Relaxed point defects in TiWN2 (P4/mmm)

Each is one defect in a periodic cell, named by the atoms that it adds and removes. Nearby atoms may have rearranged, and its site needn't be the most stable one. Unless it was free, the lattice is the bulk crystal's, which may come from another functional.

One interstitial H atom (HN8Ti4W4), relaxed in r2SCAN with the lattice free:
17
Lattice="-3.0233 -2.9408 -4.1743 -3.0142 -2.9446 4.1701 -0.3313 6.2066 -0.0043" pbc="T T T"
Ti -3.078 -2.861 -4.051
H -3.094 -1.405 -2.719
W -4.532 -4.043 -2.071
N -3.611 0.527 -2.061
W -4.685 -1.259 -2.04
W -1.669 1.244 -2.043
N -2.922 2.881 -2.027
W -1.848 4.666 -2.023
Ti -3.132 -2.823 -0.063
Ti -3.111 0.045 -0.076
N -1.68 1.613 -0.003
N -4.82 1.765 -0.015
Ti -6.096 -2.912 0.113
N -1.523 -1.474 0.067
N -4.708 -1.303 0.07
N -3.245 0.19 2.132
N -3.279 3.214 2.116

One N vacancy (N35Ti18W18), relaxed in r2SCAN:
71
Lattice="-3.0272 -3.0272 8.5495 6.0543 -6.0543 4.2748 3.0272 9.0815 0" pbc="T T T"
N 2.836 2.879 2.024
W 1.335 -1.369 2.125
N 3.083 -0.002 2.114
W 1.338 1.301 2.131
W 1.514 4.541 2.137
N 3.046 6.029 2.079
W 4.551 1.668 2.223
W 4.436 4.341 2.231
N 5.813 6.066 2.165
Ti 3.048 6.038 4.15
N 4.529 -4.517 4.237
N 4.513 -1.51 4.184
Ti 0.025 -0.032 4.176
Ti 3.062 3.07 4.156
Ti 3.027 -3.027 4.275
N 1.525 -1.537 4.312
N 7.552 -1.468 4.276
Ti 3.014 -0.01 4.287
N 1.553 1.511 4.27
N 4.541 1.514 4.275
N 7.528 1.517 4.28
Ti 0.006 2.953 4.259
Ti 6.067 3.038 4.263
N 1.53 4.495 4.274
N 1.516 7.537 4.259
Ti 6.03 -6.023 4.373
Ti 6.033 -3.011 4.4
Ti 6.019 -0.043 4.393
N 4.569 4.537 4.365
N -0.113 -3.129 6.321
W 4.645 -1.313 6.319
N 0.109 -0.225 6.297
W 4.531 1.36 6.327
W 4.719 -4.686 6.425
N 3.269 -3.038 6.385
W -1.514 -1.514 6.412
N 2.889 -0.059 6.427
W 1.345 1.432 6.448
W 7.744 1.726 6.418
N 0 3.027 6.412
N 2.989 3.037 6.408
N 5.999 3.029 6.435
W 1.294 4.635 6.369
W 1.55 -4.397 6.478
N 6.035 -3.001 6.47
W 1.54 -1.811 6.518
N 6.245 0.149 6.525
Ti -0.034 0.084 8.416
N 1.514 -4.541 8.55
Ti 0.006 -2.982 8.477
Ti 2.999 -3.005 8.474
N 4.534 -1.544 8.51
Ti 3.027 0 8.55
N 4.557 1.489 8.463
N 1.533 4.574 8.534
Ti 3.021 -6.1 8.622
N 4.521 -4.574 8.565
N -1.516 -1.482 8.566
N 1.498 -1.489 8.636
N 1.52 1.544 8.589
Ti 3.055 3.005 8.625
Ti -0.006 3.101 8.565
Ti 6.088 -0.084 8.683
W 1.477 -4.685 10.621
W 4.514 1.811 10.581
W 4.76 -4.635 10.73
N 3.065 -3.037 10.691
W 4.71 -1.432 10.651
N 3.165 0.059 10.672
N 3.14 -5.952 10.778
N 5.946 0.225 10.802
